Relaxed structures from a DFT study of an adatom of K on free-standing monolayer 2H-WSe2

They can include metastable forms and reference structures, such as a clean host or a free molecule. Learned potentials proposed many of the starting structures, and made any amorphous part.

A slab (KSe72W36, net moment 1 μB), relaxed in HSE06:
109
Lattice="19.7233 0 0 -9.8616 17.0809 0 0 0 19" pbc="T T F"
Se 3.294 1.901 6.549
Se 9.862 1.899 6.546
Se 16.43 1.902 6.549
Se 8.219 4.745 6.547
Se 11.505 4.745 6.547
Se -3.287 7.593 6.547
Se 0 7.592 6.548
Se 3.288 7.592 6.547
Se 6.576 7.591 6.546
Se 9.862 7.591 6.547
Se 13.148 7.591 6.546
Se -4.93 10.437 6.547
Se -1.644 10.438 6.545
Se 1.644 10.438 6.546
Se 4.93 10.437 6.547
Se -3.287 13.285 6.548
Se 0 13.285 6.546
Se 3.287 13.285 6.548
Se 9.861 13.277 6.548
Se -1.642 16.131 6.547
Se 1.642 16.132 6.547
Se 0 1.902 6.567
Se 6.578 1.899 6.551
Se 13.146 1.899 6.551
Se -1.646 4.746 6.551
Se 1.646 4.746 6.552
Se 4.933 4.746 6.551
Se 14.79 4.746 6.551
Se 8.218 10.435 6.551
Se 11.506 10.435 6.551
Se -6.574 13.282 6.552
Se 6.575 13.282 6.551
Se -8.214 16.13 6.567
Se -4.928 16.133 6.551
Se 4.928 16.133 6.552
Se 8.214 16.129 6.567
W 0 0 8.219
W 3.303 0.013 8.214
W 6.58 -0.002 8.209
W 9.862 0.001 8.207
W 13.143 -0.001 8.209
W 16.421 0.014 8.213
W 4.933 2.848 8.212
W 8.223 2.849 8.208
W 11.501 2.849 8.208
W 14.791 2.848 8.212
W 1.664 2.853 8.214
W 18.06 2.854 8.214
W -3.289 5.699 8.209
W -0.001 5.696 8.21
W 3.289 5.699 8.209
W 6.579 5.696 8.208
W 9.862 5.693 8.207
W 13.145 5.696 8.208
W -4.932 8.54 8.207
W -1.643 8.542 8.206
W 1.644 8.542 8.206
W 4.932 8.54 8.207
W 8.218 8.535 8.208
W 11.506 8.536 8.208
W -6.571 11.383 8.209
W -3.286 11.387 8.206
W 0 11.387 8.205
W 3.286 11.387 8.206
W 6.57 11.383 8.209
W 9.862 11.385 8.212
W -4.928 14.233 8.21
W -1.642 14.233 8.206
W 1.643 14.234 8.206
W 4.929 14.232 8.21
W 8.222 14.214 8.213
W 11.501 14.214 8.213
Se 0 1.922 9.858
Se 3.3 1.904 9.878
Se 6.583 1.899 9.867
Se 9.862 1.898 9.868
Se 13.141 1.898 9.867
Se 16.425 1.905 9.878
Se 8.22 4.745 9.868
Se 11.504 4.746 9.868
Se -1.648 4.754 9.869
Se 1.648 4.755 9.869
Se 4.935 4.751 9.868
Se 14.788 4.751 9.867
Se -3.287 7.596 9.867
Se 0 7.596 9.866
Se 3.288 7.596 9.867
Se 6.575 7.591 9.868
Se 9.862 7.589 9.868
Se 13.149 7.591 9.868
Se -4.927 10.436 9.867
Se -1.643 10.439 9.866
Se 1.643 10.439 9.866
Se 4.927 10.436 9.867
Se 8.215 10.431 9.867
Se 11.509 10.431 9.867
Se -6.568 13.276 9.868
Se -3.283 13.283 9.866
Se 0 13.284 9.866
Se 3.283 13.283 9.866
Se 6.568 13.276 9.869
Se 9.861 13.271 9.877
Se -8.197 16.12 9.857
Se -4.92 16.131 9.869
Se -1.639 16.13 9.867
Se 1.64 16.13 9.867
Se 4.92 16.131 9.869
Se 8.197 16.119 9.858
K 0.002 -0.001 12.454

A slab (KSe72W36, net moment 1 μB), relaxed in HSE06:
109
Lattice="19.7233 0 0 -9.8616 17.0809 0 0 0 19" pbc="T T F"
Se 3.322 1.88 6.539
Se 16.402 1.88 6.54
Se 0 1.937 6.622
Se 6.579 1.896 6.569
Se 9.862 1.893 6.561
Se 13.144 1.896 6.57
Se -1.649 4.748 6.575
Se 1.649 4.748 6.575
Se 4.938 4.739 6.567
Se 8.22 4.742 6.563
Se 11.503 4.742 6.564
Se 14.785 4.739 6.568
Se -3.291 7.59 6.567
Se 0 7.592 6.562
Se 3.291 7.59 6.566
Se 6.576 7.59 6.564
Se 9.862 7.592 6.565
Se 13.147 7.59 6.565
Se -4.933 10.439 6.567
Se -1.645 10.437 6.566
Se 1.645 10.437 6.566
Se 4.933 10.439 6.566
Se 8.22 10.44 6.569
Se 11.504 10.44 6.569
Se -6.576 13.287 6.573
Se -3.287 13.283 6.566
Se 0 13.283 6.565
Se 3.287 13.283 6.566
Se 6.576 13.287 6.573
Se 9.862 13.288 6.578
Se -8.22 16.142 6.587
Se -4.926 16.129 6.573
Se -1.641 16.129 6.564
Se 1.642 16.129 6.564
Se 4.927 16.13 6.574
Se 8.219 16.142 6.587
W 0 0.003 8.245
W 3.304 0.012 8.238
W 16.42 0.012 8.238
W 1.754 2.845 8.234
W 4.931 2.835 8.232
W 8.227 2.843 8.225
W 11.497 2.843 8.226
W 14.793 2.835 8.233
W 17.969 2.845 8.235
W 0 5.708 8.23
W 3.299 5.695 8.227
W 6.58 5.692 8.225
W 9.862 5.693 8.224
W 13.144 5.692 8.226
W 16.424 5.695 8.228
W -1.64 8.539 8.226
W 1.64 8.539 8.226
W 4.936 8.541 8.226
W 8.217 8.54 8.227
W 11.506 8.54 8.227
W 14.787 8.541 8.226
W -3.288 11.387 8.227
W 0 11.386 8.226
W 3.288 11.387 8.227
W 6.576 11.386 8.231
W 9.862 11.384 8.235
W 13.148 11.386 8.231
W -8.217 14.231 8.239
W -4.925 14.23 8.232
W -1.644 14.232 8.227
W 1.644 14.232 8.227
W 4.925 14.23 8.233
W 8.217 14.231 8.239
W -3.278 17.077 8.229
W 0 17.078 8.226
W 3.278 17.077 8.23
Se 0 1.961 9.848
Se 3.327 1.885 9.932
Se 6.586 1.897 9.887
Se 9.861 1.893 9.889
Se 13.137 1.897 9.888
Se 16.397 1.885 9.933
Se 4.941 4.746 9.889
Se 8.222 4.743 9.885
Se 11.502 4.743 9.886
Se 14.782 4.746 9.89
Se -1.653 4.759 9.886
Se 1.653 4.759 9.886
Se -3.291 7.593 9.886
Se 0 7.597 9.892
Se 3.292 7.593 9.886
Se 6.576 7.589 9.887
Se 9.862 7.589 9.886
Se 13.148 7.589 9.888
Se -4.93 10.436 9.889
Se -1.643 10.437 9.886
Se 1.643 10.437 9.886
Se 4.93 10.436 9.889
Se 8.216 10.433 9.892
Se 11.507 10.433 9.892
Se -6.567 13.279 9.894
Se -3.282 13.28 9.891
Se 0 13.282 9.887
Se 3.282 13.28 9.891
Se 6.567 13.279 9.894
Se 9.862 13.279 9.897
Se -8.2 16.132 9.89
Se -4.915 16.127 9.892
Se -1.638 16.128 9.889
Se 1.637 16.127 9.89
Se 4.915 16.127 9.892
Se 8.2 16.132 9.89
K 0.001 0.157 12.461

A slab (KSe72W36, charge -1, net moment 2 μB), relaxed in HSE06:
109
Lattice="19.7233 0 0 -9.8616 17.0809 0 0 0 19" pbc="T T F"
Se 0 1.902 6.61
Se 3.297 1.903 6.577
Se 6.577 1.901 6.596
Se 9.862 1.898 6.584
Se 13.147 1.901 6.596
Se 16.427 1.903 6.577
Se -1.644 4.747 6.596
Se 1.645 4.747 6.596
Se 4.936 4.745 6.596
Se 8.219 4.745 6.593
Se 11.505 4.745 6.593
Se 14.788 4.745 6.596
Se -3.288 7.594 6.592
Se 0 7.594 6.584
Se 3.289 7.594 6.592
Se 6.575 7.591 6.584
Se 9.862 7.591 6.593
Se 13.149 7.591 6.584
Se -4.929 10.436 6.592
Se -1.644 10.438 6.592
Se 1.644 10.438 6.592
Se 4.929 10.435 6.592
Se 8.22 10.434 6.596
Se 11.503 10.434 6.596
Se -6.573 13.283 6.596
Se -3.285 13.284 6.584
Se 0 13.286 6.592
Se 3.285 13.284 6.584
Se 6.573 13.283 6.596
Se 9.862 13.273 6.577
Se -8.214 16.13 6.61
Se -4.928 16.131 6.596
Se -1.64 16.131 6.592
Se 1.641 16.131 6.592
Se 4.929 16.131 6.596
Se 8.215 16.13 6.61
W 6.581 0 8.25
W 9.862 0.011 8.249
W 13.143 0 8.25
W -3.29 5.699 8.25
W 3.29 5.698 8.25
W 9.862 5.693 8.25
W -1.635 8.537 8.249
W 1.636 8.537 8.249
W 4.94 8.535 8.249
W 14.784 8.535 8.249
W -6.571 11.382 8.25
W -3.286 11.396 8.249
W 0 11.387 8.248
W 3.286 11.396 8.249
W 6.572 11.382 8.25
W -1.65 14.228 8.249
W 1.651 14.228 8.249
W 0 0 8.261
W 3.305 0.031 8.25
W 16.42 0.031 8.251
W 1.68 2.846 8.251
W 4.923 2.842 8.253
W 8.231 2.844 8.25
W 11.494 2.844 8.25
W 14.801 2.842 8.253
W 18.044 2.846 8.251
W 0 5.709 8.251
W 6.578 5.705 8.25
W 13.146 5.705 8.25
W 8.21 8.531 8.25
W 11.514 8.531 8.25
W 9.862 11.397 8.253
W -4.917 14.226 8.251
W 4.917 14.226 8.251
W 8.237 14.203 8.251
W 11.487 14.203 8.251
Se 0 1.927 9.891
Se 3.301 1.905 9.927
Se 6.581 1.9 9.905
Se 9.862 1.897 9.915
Se 13.143 1.9 9.905
Se 16.423 1.905 9.927
Se 4.936 4.748 9.905
Se 8.219 4.745 9.906
Se 11.505 4.745 9.906
Se 14.788 4.748 9.905
Se -1.646 4.753 9.903
Se 1.646 4.753 9.903
Se -3.288 7.596 9.905
Se 0 7.597 9.914
Se 3.288 7.596 9.905
Se 6.574 7.591 9.916
Se 9.862 7.59 9.906
Se 13.15 7.592 9.915
Se -4.927 10.435 9.905
Se -1.643 10.438 9.904
Se 1.644 10.438 9.904
Se 4.928 10.435 9.905
Se 8.217 10.431 9.905
Se 11.506 10.432 9.905
Se -6.568 13.279 9.904
Se -3.282 13.282 9.914
Se 0 13.285 9.904
Se 3.283 13.282 9.914
Se 6.569 13.278 9.904
Se 9.862 13.269 9.928
Se -8.192 16.117 9.891
Se -4.922 16.13 9.903
Se -1.639 16.13 9.905
Se 1.64 16.13 9.905
Se 4.923 16.13 9.903
Se 8.193 16.117 9.891
K 0 0 12.423

A slab (KSe72W36, charge -1), relaxed in HSE06:
109
Lattice="19.7233 0 0 -9.8616 17.0809 0 0 0 19" pbc="T T F"
Se 8.157 16.092 6.488
Se 3.333 1.921 6.646
Se 1.65 4.751 6.639
Se -4.919 16.129 6.639
Se 0.037 1.834 6.725
Se 6.596 1.899 6.66
Se 9.872 1.895 6.659
Se 13.15 1.893 6.655
Se 16.445 1.866 6.666
Se -1.636 4.718 6.656
Se 8.229 4.748 6.657
Se 11.514 4.744 6.66
Se 14.804 4.726 6.668
Se 4.946 4.757 6.66
Se -3.285 7.583 6.66
Se 0.001 7.582 6.664
Se 3.29 7.591 6.658
Se 6.58 7.597 6.659
Se 9.868 7.595 6.661
Se 13.153 7.59 6.66
Se -4.934 10.44 6.66
Se -1.645 10.434 6.657
Se 1.643 10.435 6.66
Se 4.927 10.437 6.657
Se 8.218 10.436 6.654
Se 11.497 10.452 6.668
Se -6.591 13.3 6.656
Se -3.293 13.286 6.664
Se 0 13.281 6.66
Se 3.287 13.282 6.655
Se 6.587 13.29 6.688
Se 9.843 13.305 6.667
Se -1.64 16.13 6.658
Se 1.644 16.125 6.656
Se 4.945 16.135 6.688
Se -8.252 16.19 6.724
W 13.127 0.01 8.322
W 3.377 0.058 8.318
W 11.513 2.845 8.321
W 14.783 2.822 8.325
W 18.076 2.838 8.322
W 1.743 2.891 8.318
W 4.958 2.859 8.32
W 8.236 2.851 8.319
W -3.273 5.684 8.321
W 0.005 5.676 8.32
W 3.282 5.697 8.319
W 6.589 5.702 8.32
W 9.869 5.694 8.32
W 13.156 5.692 8.321
W -4.93 8.537 8.32
W -1.644 8.538 8.32
W 1.647 8.537 8.319
W 4.931 8.542 8.32
W 8.223 8.543 8.321
W 11.511 8.543 8.321
W -6.574 11.4 8.321
W -3.287 11.383 8.32
W -0.004 11.382 8.32
W 3.285 11.389 8.321
W 6.576 11.358 8.323
W 9.838 11.386 8.325
W -4.941 14.242 8.32
W -1.642 14.234 8.319
W 1.647 14.226 8.321
W 4.915 14.221 8.326
W 11.499 14.23 8.323
W 8.218 14.348 8.33
W 9.603 16.929 8.334
W 6.677 17.017 8.329
W -3.284 17.07 8.319
W 0.004 17.075 8.32
Se 0.04 1.863 9.918
Se -8.226 16.178 9.92
Se 3.337 1.923 9.993
Se 6.598 1.899 9.979
Se 9.871 1.895 9.98
Se 13.145 1.894 9.991
Se 16.443 1.878 9.99
Se -1.637 4.725 9.985
Se 8.228 4.747 9.981
Se 11.513 4.744 9.981
Se 14.803 4.731 9.977
Se 1.651 4.756 9.999
Se 4.946 4.76 9.979
Se -3.284 7.585 9.98
Se 0.001 7.583 9.975
Se 3.29 7.591 9.98
Se 6.579 7.596 9.981
Se 9.868 7.593 9.981
Se 13.154 7.591 9.982
Se -4.932 10.439 9.98
Se -1.645 10.434 9.981
Se 1.641 10.434 9.98
Se 4.925 10.434 9.985
Se 8.216 10.432 9.992
Se 11.501 10.449 9.977
Se -6.585 13.296 9.985
Se -3.292 13.285 9.975
Se -0.002 13.281 9.979
Se 3.282 13.279 9.99
Se 6.58 13.281 9.964
Se 9.851 13.297 9.99
Se -4.914 16.128 9.999
Se -1.64 16.13 9.98
Se 1.64 16.124 9.985
Se 4.933 16.134 9.964
Se 8.135 16.08 10.182
K 0.13 0.077 12.512

A slab (KSe72W36, charge +1), relaxed in rev-vdW-DF2:
109
Lattice="19.8263 0 0 -9.9132 17.1701 0 0 0 19" pbc="T T F"
Se 0 1.908 6.481
Se 3.308 1.909 6.469
Se 6.61 1.909 6.464
Se 9.914 1.909 6.46
Se 13.218 1.909 6.464
Se 16.519 1.91 6.47
Se -1.654 4.769 6.466
Se 1.655 4.768 6.467
Se 4.959 4.768 6.464
Se 8.262 4.769 6.46
Se 11.565 4.77 6.46
Se 14.868 4.769 6.464
Se -3.306 7.63 6.461
Se 0 7.629 6.462
Se 3.306 7.63 6.461
Se 6.61 7.63 6.46
Se 9.913 7.63 6.46
Se 13.216 7.631 6.46
Se -4.958 10.492 6.461
Se -1.653 10.493 6.459
Se 1.653 10.492 6.459
Se 4.958 10.492 6.461
Se 8.262 10.491 6.464
Se 11.564 10.491 6.464
Se -6.61 13.353 6.467
Se -3.306 13.356 6.462
Se 0.001 13.355 6.459
Se 3.307 13.355 6.462
Se 6.611 13.353 6.467
Se 9.913 13.351 6.47
Se -8.26 16.215 6.481
Se -4.956 16.218 6.467
Se -1.652 16.218 6.461
Se 1.653 16.218 6.461
Se 4.957 16.218 6.467
Se 8.261 16.216 6.482
W 6.612 0.001 8.146
W 9.914 0.002 8.143
W 13.215 0.002 8.146
W 8.263 2.863 8.144
W 11.564 2.863 8.144
W -3.307 5.725 8.146
W 0 5.723 8.147
W 3.308 5.725 8.146
W 6.612 5.723 8.144
W 9.913 5.723 8.143
W 13.215 5.724 8.144
W -4.958 8.584 8.142
W -1.653 8.585 8.142
W 1.654 8.584 8.142
W 4.958 8.584 8.143
W 8.262 8.582 8.144
W 11.565 8.583 8.144
W -3.305 11.446 8.142
W 0 11.447 8.14
W 3.305 11.446 8.142
W 6.609 11.443 8.146
W 13.218 11.443 8.146
W -4.957 14.308 8.147
W -1.651 14.309 8.142
W 1.652 14.309 8.142
W 4.957 14.308 8.148
W 0 -0.001 8.16
W 3.314 0.006 8.154
W 16.513 0.006 8.154
W 1.663 2.866 8.154
W 4.961 2.863 8.15
W 14.866 2.864 8.15
W 18.165 2.867 8.154
W 9.913 11.441 8.15
W 8.261 14.297 8.154
W 11.566 14.297 8.154
Se 0.001 1.926 9.826
Se 3.315 1.913 9.836
Se 6.617 1.909 9.828
Se 9.914 1.908 9.825
Se 13.211 1.91 9.828
Se 16.512 1.914 9.836
Se -1.657 4.78 9.83
Se 1.657 4.78 9.83
Se 4.962 4.774 9.828
Se 8.263 4.77 9.826
Se 11.564 4.771 9.826
Se 14.865 4.775 9.828
Se -3.306 7.635 9.825
Se 0 7.635 9.824
Se 3.306 7.634 9.825
Se 6.61 7.63 9.825
Se 9.913 7.628 9.826
Se 13.217 7.631 9.825
Se -4.954 10.49 9.825
Se -1.651 10.493 9.823
Se 1.652 10.493 9.823
Se 4.954 10.489 9.825
Se 8.259 10.485 9.828
Se 11.568 10.485 9.828
Se -6.602 13.345 9.83
Se 6.602 13.345 9.831
Se 9.914 13.342 9.835
Se -3.3 13.353 9.825
Se 0.001 13.354 9.823
Se 3.301 13.352 9.825
Se -8.244 16.206 9.827
Se -4.945 16.215 9.83
Se -1.648 16.215 9.825
Se 1.649 16.215 9.825
Se 4.946 16.215 9.83
Se 8.245 16.207 9.827
K 0 0.001 12.541

A slab (KSe162W81, charge +1), relaxed in r2SCAN+rVV10:
244
Lattice="29.6926 0 0 -14.8463 25.7145 0 0 0 19" pbc="T T F"
Se 0.001 1.905 6.54
Se 3.303 1.906 6.526
Se 6.599 1.907 6.518
Se 9.898 1.907 6.508
Se 13.197 1.906 6.503
Se 16.496 1.906 6.503
Se 19.795 1.906 6.508
Se 23.095 1.907 6.518
Se 26.391 1.907 6.527
Se -1.652 4.761 6.523
Se 1.652 4.76 6.523
Se 4.951 4.761 6.518
Se 8.249 4.762 6.51
Se 11.547 4.763 6.504
Se 14.846 4.763 6.501
Se 18.145 4.763 6.504
Se 21.444 4.762 6.51
Se 24.742 4.761 6.518
Se -3.301 7.617 6.512
Se 0 7.615 6.514
Se 3.301 7.617 6.512
Se 6.6 7.618 6.508
Se 9.898 7.619 6.504
Se 13.197 7.619 6.501
Se 16.496 7.619 6.501
Se 19.794 7.619 6.504
Se 23.093 7.618 6.508
Se -4.95 10.475 6.504
Se -1.65 10.473 6.506
Se 1.65 10.473 6.505
Se 4.95 10.475 6.504
Se 8.249 10.476 6.503
Se 11.548 10.476 6.501
Se 14.846 10.476 6.501
Se 18.145 10.476 6.501
Se 21.444 10.476 6.503
Se -6.6 13.333 6.502
Se -3.3 13.332 6.501
Se 0 13.332 6.501
Se 3.3 13.332 6.501
Se 6.6 13.333 6.502
Se 9.899 13.333 6.503
Se 13.197 13.333 6.504
Se 16.495 13.333 6.504
Se 19.794 13.333 6.503
Se -8.25 16.191 6.504
Se -4.951 16.191 6.501
Se -1.65 16.19 6.499
Se 1.65 16.19 6.499
Se 4.951 16.191 6.501
Se 8.25 16.191 6.504
Se 11.548 16.19 6.508
Se 14.846 16.19 6.51
Se 18.144 16.19 6.508
Se -9.9 19.048 6.512
Se -6.601 19.049 6.505
Se -3.301 19.049 6.501
Se 0 19.049 6.499
Se 3.301 19.049 6.501
Se 6.601 19.049 6.506
Se 9.9 19.047 6.512
Se 13.198 19.046 6.518
Se 16.494 19.046 6.518
Se -11.549 21.903 6.522
Se -8.251 21.907 6.514
Se -4.951 21.907 6.505
Se -1.651 21.906 6.501
Se 1.651 21.906 6.501
Se 4.951 21.907 6.506
Se 8.252 21.907 6.515
Se 11.549 21.903 6.523
Se 14.846 21.901 6.527
Se -13.196 24.761 6.54
Se -9.897 24.764 6.523
Se -6.599 24.764 6.512
Se -3.3 24.764 6.504
Se 0 24.764 6.502
Se 3.3 24.764 6.504
Se 6.6 24.764 6.512
Se 9.898 24.764 6.524
Se 13.197 24.762 6.54
W 0 -0.001 8.202
W 3.31 0.006 8.194
W 6.604 0.002 8.183
W 9.9 0.002 8.173
W 13.197 0.001 8.168
W 16.495 0.001 8.168
W 19.793 0.001 8.173
W 23.09 0.002 8.184
W 26.384 0.006 8.195
W 1.661 2.863 8.194
W 4.955 2.86 8.189
W 8.253 2.86 8.177
W 11.549 2.859 8.17
W 14.846 2.859 8.167
W 18.143 2.859 8.17
W 21.441 2.86 8.178
W 24.739 2.86 8.189
W 28.033 2.863 8.195
W -3.303 5.718 8.183
W 0 5.714 8.186
W 3.304 5.717 8.183
W 6.603 5.716 8.177
W 9.9 5.716 8.171
W 13.198 5.715 8.167
W 16.495 5.715 8.167
W 19.792 5.716 8.171
W 23.09 5.717 8.177
W -4.951 8.573 8.173
W -1.651 8.572 8.176
W 1.651 8.572 8.176
W 4.952 8.572 8.173
W 8.25 8.572 8.17
W 11.548 8.572 8.167
W 14.846 8.572 8.166
W 18.144 8.572 8.167
W 21.442 8.572 8.17
W -6.6 11.429 8.168
W -3.3 11.429 8.169
W 0 11.428 8.169
W 3.3 11.429 8.169
W 6.6 11.429 8.168
W 9.899 11.428 8.167
W 13.197 11.427 8.167
W 16.495 11.427 8.167
W 19.794 11.428 8.167
W -8.249 14.285 8.168
W -4.95 14.285 8.166
W -1.65 14.286 8.165
W 1.65 14.286 8.165
W 4.95 14.285 8.166
W 8.249 14.285 8.168
W 11.548 14.283 8.17
W 14.846 14.283 8.171
W 18.145 14.283 8.17
W -9.898 17.14 8.173
W -6.599 17.142 8.169
W -3.3 17.143 8.165
W 0 17.143 8.164
W 3.3 17.143 8.165
W 6.599 17.142 8.169
W 9.898 17.14 8.173
W 13.197 17.138 8.177
W 16.496 17.138 8.177
W -11.547 19.995 8.183
W -8.248 19.999 8.176
W -4.949 20 8.168
W -1.65 20.001 8.165
W 1.65 20.001 8.165
W 4.949 20 8.169
W 8.248 19.999 8.176
W 11.546 19.995 8.184
W 14.846 19.993 8.189
W 13.197 22.845 8.195
W 16.497 22.844 8.194
W -9.897 22.857 8.186
W -6.597 22.858 8.176
W -3.299 22.858 8.169
W 0 22.858 8.166
W 3.299 22.858 8.169
W 6.598 22.858 8.176
W 9.897 22.857 8.186
Se 6.611 1.908 9.848
Se 9.905 1.906 9.839
Se 13.199 1.906 9.834
Se 16.493 1.906 9.834
Se 19.788 1.906 9.838
Se 23.083 1.908 9.848
Se 4.958 4.77 9.848
Se 8.256 4.766 9.841
Se 11.551 4.764 9.835
Se 14.846 4.763 9.833
Se 18.141 4.764 9.835
Se 21.437 4.766 9.841
Se 24.735 4.771 9.848
Se -3.303 7.627 9.842
Se 0 7.627 9.843
Se 3.303 7.627 9.842
Se 6.603 7.624 9.839
Se 9.901 7.622 9.835
Se 13.198 7.62 9.832
Se 16.495 7.62 9.832
Se 19.791 7.622 9.835
Se 23.089 7.625 9.838
Se -4.951 10.48 9.835
Se -1.651 10.481 9.836
Se 1.65 10.481 9.836
Se 4.951 10.48 9.835
Se 8.25 10.478 9.834
Se 11.548 10.476 9.833
Se 14.846 10.475 9.832
Se 18.144 10.476 9.833
Se 21.443 10.478 9.834
Se -6.598 13.334 9.832
Se -3.299 13.335 9.831
Se 0 13.336 9.831
Se 3.299 13.335 9.831
Se 6.598 13.334 9.832
Se 9.897 13.331 9.834
Se 13.196 13.329 9.835
Se 16.496 13.329 9.835
Se 19.796 13.331 9.834
Se -8.245 16.187 9.835
Se -4.947 16.19 9.831
Se -1.649 16.191 9.829
Se 1.649 16.191 9.829
Se 4.947 16.19 9.831
Se 8.245 16.187 9.835
Se 11.545 16.184 9.838
Se 14.846 16.182 9.841
Se 18.148 16.184 9.839
Se -9.892 19.04 9.842
Se -6.595 19.045 9.835
Se -3.297 19.047 9.831
Se 0 19.047 9.829
Se 3.297 19.047 9.831
Se 6.595 19.045 9.836
Se 9.892 19.04 9.842
Se 13.193 19.035 9.848
Se 16.499 19.036 9.848
Se -8.241 21.901 9.843
Se -4.944 21.903 9.836
Se -1.648 21.904 9.831
Se 1.648 21.904 9.831
Se 4.944 21.904 9.836
Se 8.241 21.901 9.844
Se -6.589 24.762 9.842
Se -3.295 24.762 9.835
Se 0 24.762 9.832
Se 3.295 24.762 9.835
Se 6.59 24.762 9.843
Se 0.001 1.926 9.851
Se 3.312 1.912 9.859
Se 26.382 1.912 9.859
Se -1.655 4.775 9.852
Se 1.656 4.775 9.852
Se -11.538 21.893 9.852
Se 11.539 21.893 9.853
Se 14.847 21.89 9.859
Se -13.178 24.751 9.85
Se -9.883 24.76 9.852
Se 9.884 24.76 9.853
Se 13.178 24.751 9.851
K 0.004 -0.002 12.501

A slab (KSe72W36, net moment 1 μB), relaxed in rev-vdW-DF2:
109
Lattice="19.8263 0 0 -9.9132 17.1701 0 0 0 19" pbc="T T F"
Se 0 1.903 6.524
Se 3.307 1.91 6.505
Se 6.61 1.913 6.519
Se 9.913 1.909 6.506
Se 13.216 1.913 6.519
Se 16.519 1.909 6.505
Se -1.652 4.765 6.521
Se 1.652 4.765 6.521
Se 4.962 4.768 6.519
Se 8.263 4.771 6.51
Se 11.563 4.771 6.51
Se 14.864 4.768 6.519
Se -3.304 7.633 6.515
Se 0 7.631 6.507
Se 3.305 7.633 6.515
Se 6.61 7.631 6.506
Se 9.913 7.629 6.51
Se 13.217 7.631 6.506
Se -4.955 10.492 6.515
Se -1.652 10.493 6.511
Se 1.652 10.493 6.511
Se 4.955 10.492 6.515
Se 8.265 10.489 6.519
Se 11.561 10.489 6.519
Se -6.612 13.357 6.521
Se -3.304 13.354 6.507
Se 0 13.354 6.511
Se 3.304 13.354 6.507
Se 6.612 13.357 6.521
Se 9.913 13.351 6.505
Se -8.265 16.219 6.524
Se -4.96 16.218 6.521
Se -1.651 16.216 6.515
Se 1.651 16.215 6.515
Se 4.96 16.218 6.521
Se 8.265 16.218 6.524
W 0 0 8.209
W 3.304 0.02 8.2
W 6.613 0.002 8.196
W 9.913 0.009 8.194
W 13.214 0.002 8.196
W 16.522 0.02 8.2
W 1.669 2.852 8.2
W 4.949 2.857 8.199
W 8.273 2.865 8.195
W 11.553 2.865 8.195
W 14.878 2.857 8.198
W 18.157 2.852 8.2
W 0 5.732 8.197
W 3.308 5.726 8.196
W 6.618 5.732 8.195
W 9.913 5.723 8.194
W 13.209 5.732 8.195
W 16.518 5.726 8.196
W -1.645 8.586 8.194
W 1.645 8.586 8.194
W 4.964 8.581 8.194
W 8.258 8.573 8.195
W 11.568 8.573 8.195
W 14.862 8.581 8.194
W 0 11.447 8.193
W 6.609 11.442 8.196
W 13.218 11.442 8.195
W -3.3 11.453 8.194
W 3.3 11.453 8.194
W 9.913 11.456 8.198
W -4.949 14.304 8.197
W -1.655 14.302 8.194
W 1.655 14.302 8.194
W 4.949 14.304 8.197
W 8.278 14.299 8.2
W 11.548 14.299 8.2
Se 0 1.927 9.877
Se 3.312 1.912 9.896
Se 6.615 1.913 9.873
Se 9.913 1.908 9.883
Se 13.211 1.913 9.873
Se 16.514 1.912 9.896
Se -1.655 4.774 9.873
Se 1.655 4.774 9.873
Se 4.964 4.772 9.873
Se 8.264 4.771 9.878
Se 11.562 4.771 9.878
Se 14.863 4.772 9.873
Se -3.305 7.635 9.873
Se 0 7.635 9.881
Se 3.305 7.635 9.873
Se 6.609 7.631 9.883
Se 9.913 7.628 9.878
Se 13.217 7.631 9.883
Se -4.953 10.491 9.873
Se -1.651 10.494 9.876
Se 1.651 10.494 9.876
Se 4.953 10.491 9.873
Se 8.262 10.485 9.873
Se 11.564 10.485 9.873
Se 9.913 13.346 9.896
Se -6.606 13.35 9.873
Se -3.301 13.352 9.881
Se 0 13.353 9.876
Se 3.301 13.353 9.881
Se 6.606 13.35 9.873
Se -8.244 16.207 9.877
Se -4.952 16.216 9.873
Se -1.649 16.214 9.873
Se 1.649 16.214 9.873
Se 4.952 16.216 9.873
Se 8.244 16.207 9.877
K 0 0.003 12.495
